Relaxed surfaces of TiNi15H16Cu14 (P1)

Miller indices refer to the conventional cell with roughly a = 5.8 Å, b = 5.8 Å, c = 11.0 Å, alpha = 90.0°, beta = 90.0°, gamma = 90.0°. A slab's termination, or an adsorbate's site, needn't be the most stable one. Unless it was free, the lattice is the bulk crystal's, which may come from another functional.

A (001) slab (14 Cu, 16 H, 15 Ni and 1 Ti atoms), relaxed in RPBE with the first 11 atoms held:
46
Lattice="5.8765 0 0 -0.0023 5.8847 0 0 0 24.249" pbc="T T F"
H 2.756 2.87 11.076
Cu 0.007 0.01 11.316
Cu 3.548 1.138 11.275
Ni 1.179 2.336 11.256
Cu 4.752 3.543 11.272
Cu 2.331 4.735 11.275
Cu 1.779 0.583 13.084
Cu 5.317 1.78 13.072
Cu 2.939 2.937 13.102
Cu 0.587 4.098 13.08
Cu 4.108 5.299 13.088
H 4.956 1.843 6.833
H 4.031 4.963 6.84
H 1.845 0.901 6.876
H 0.85 4.014 6.92
Ti 5.865 0.013 7.428
H 2.926 2.943 7.35
Ni 3.511 1.187 7.467
Ni 1.183 2.355 7.482
Ni 4.703 3.509 7.451
Ni 2.363 4.693 7.46
H 3.566 1.139 9.202
H 4.71 3.546 9.201
H 2.338 4.754 9.193
Ni 1.74 0.569 9.343
Ni 0.568 4.138 9.342
Ni 4.131 5.309 9.35
Ni 5.309 1.739 9.359
Ni 2.948 2.944 9.41
H 5.87 5.849 9.444
H 1.14 2.343 9.452
Cu 3.54 1.179 14.874
Cu 1.185 2.348 14.879
Cu 4.703 3.528 14.873
Cu 2.352 4.704 14.876
Cu 0.007 5.881 14.865
Ni 1.772 0.583 16.667
Ni 5.298 1.762 16.668
Ni 2.946 2.939 16.674
Ni 0.59 4.116 16.666
Ni 4.12 5.296 16.666
H 3.539 1.172 16.977
H 1.184 2.346 16.972
H 4.707 3.534 16.975
H 2.353 4.706 16.974
H 0.004 5.881 16.972

A (001) slab with H added as an adsorbate (14 Cu, 17 H, 15 Ni and 1 Ti atoms), relaxed in RPBE with the first 26 atoms held:
47
Lattice="5.8765 0 0 -0.0023 5.8847 0 0 0 24.249" pbc="T T F"
H 3.539 1.172 6.022
H 1.184 2.346 6.027
H 4.707 3.534 6.024
H 2.353 4.706 6.025
H 0.004 5.881 6.027
Ni 1.772 0.583 6.332
Ni 5.298 1.762 6.331
Ni 2.946 2.939 6.325
Ni 0.59 4.116 6.333
Ni 4.12 5.296 6.333
Cu 3.54 1.179 8.125
Cu 1.185 2.348 8.12
Cu 4.703 3.528 8.126
Cu 2.352 4.704 8.123
Cu 0.007 5.881 8.134
Cu 1.779 0.583 9.915
Cu 5.317 1.78 9.927
Cu 2.939 2.937 9.897
Cu 0.587 4.098 9.919
Cu 4.108 5.299 9.911
Cu 0.007 0.01 11.683
Cu 3.548 1.138 11.724
Ni 1.179 2.336 11.743
Cu 4.752 3.543 11.727
Cu 2.331 4.735 11.724
H 2.756 2.87 11.923
H 1.119 2.354 13.543
Ni 1.725 0.562 13.633
Ni 5.303 1.728 13.63
Ni 2.951 2.953 13.599
Ni 0.573 4.15 13.643
H 5.849 5.849 13.603
Ni 4.134 5.313 13.656
H 3.567 1.132 13.818
H 4.708 3.54 13.762
H 2.359 4.734 13.769
Ni 3.407 1.191 15.537
Ni 1.143 2.421 15.478
Ni 4.687 3.457 15.54
Ni 2.446 4.702 15.514
H 2.924 2.952 15.61
Ti 0.117 5.865 15.639
H 4.846 1.756 16.114
H 4.077 4.969 16.059
H 0.239 3.652 16.228
H 1.804 1.227 16.307
H 1.531 5.125 16.734

A (001) slab with H added as an adsorbate (14 Cu, 17 H, 15 Ni and 1 Ti atoms), relaxed in RPBE with the first 31 atoms held:
47
Lattice="5.8765 0 0 -0.0023 5.8847 0 0 0 24.249" pbc="T T F"
H 1.845 0.901 5.626
H 4.956 1.843 5.583
H 4.031 4.963 5.59
H 0.85 4.014 5.67
H 2.926 2.943 6.1
Ti 5.865 0.013 6.178
Ni 3.511 1.187 6.217
Ni 1.183 2.355 6.232
Ni 4.703 3.509 6.201
Ni 2.363 4.693 6.21
H 2.338 4.754 7.943
H 3.566 1.139 7.952
H 4.71 3.546 7.951
Ni 1.74 0.569 8.093
Ni 5.309 1.739 8.109
Ni 0.568 4.138 8.092
Ni 4.131 5.309 8.1
H 1.14 2.343 8.202
Ni 2.948 2.944 8.16
H 5.87 5.849 8.194
H 2.756 2.87 9.826
Cu 3.548 1.138 10.025
Ni 1.179 2.336 10.006
Cu 4.752 3.543 10.022
Cu 2.331 4.735 10.025
Cu 0.007 0.01 10.066
Cu 1.779 0.583 11.834
Cu 5.317 1.78 11.822
Cu 0.587 4.098 11.83
Cu 4.108 5.299 11.838
Cu 2.939 2.937 11.852
Cu 3.54 1.179 13.623
Cu 1.188 2.348 13.628
Cu 4.699 3.525 13.622
Cu 2.354 4.699 13.625
Cu 0.008 5.88 13.612
Ni 1.772 0.573 15.419
Ni 5.308 1.758 15.419
Ni 0.582 4.115 15.415
Ni 4.122 5.302 15.417
Ni 2.948 2.934 15.514
H 3.562 1.101 15.676
H 1.116 2.321 15.671
H 4.775 3.555 15.677
H 2.329 4.771 15.675
H 0.006 5.88 15.734
H 2.947 2.913 16.983

A (001) slab (14 Cu, 16 H, 15 Ni and 1 Ti atoms), relaxed in RPBE with the first 26 atoms held:
46
Lattice="5.8765 0 0 -0.0023 5.8847 0 0 0 24.249" pbc="T T F"
H 3.539 1.172 6.022
H 1.184 2.346 6.027
H 4.707 3.534 6.024
H 2.353 4.706 6.025
H 0.004 5.881 6.027
Ni 1.772 0.583 6.332
Ni 5.298 1.762 6.331
Ni 2.946 2.939 6.325
Ni 0.59 4.116 6.333
Ni 4.12 5.296 6.333
Cu 3.54 1.179 8.125
Cu 1.185 2.348 8.12
Cu 4.703 3.528 8.126
Cu 2.352 4.704 8.123
Cu 0.007 5.881 8.134
Cu 1.779 0.583 9.915
Cu 5.317 1.78 9.927
Cu 2.939 2.937 9.897
Cu 0.587 4.098 9.919
Cu 4.108 5.299 9.911
Cu 0.007 0.01 11.683
Cu 3.548 1.138 11.724
Ni 1.179 2.336 11.743
Cu 4.752 3.543 11.727
Cu 2.331 4.735 11.724
H 2.756 2.87 11.923
H 1.142 2.342 13.548
Ni 5.308 1.739 13.637
Ni 2.95 2.944 13.587
Ni 4.132 5.308 13.647
H 5.872 5.848 13.553
Ni 1.74 0.568 13.654
Ni 0.57 4.138 13.655
H 3.568 1.141 13.792
H 4.708 3.545 13.795
H 2.339 4.752 13.802
Ni 3.512 1.187 15.529
Ni 1.185 2.353 15.512
Ni 4.705 3.51 15.547
Ni 2.362 4.693 15.536
Ti 5.863 0.014 15.567
H 2.925 2.942 15.645
H 1.847 0.897 16.117
H 0.843 4.011 16.07
H 4.953 1.843 16.165
H 4.03 4.961 16.157
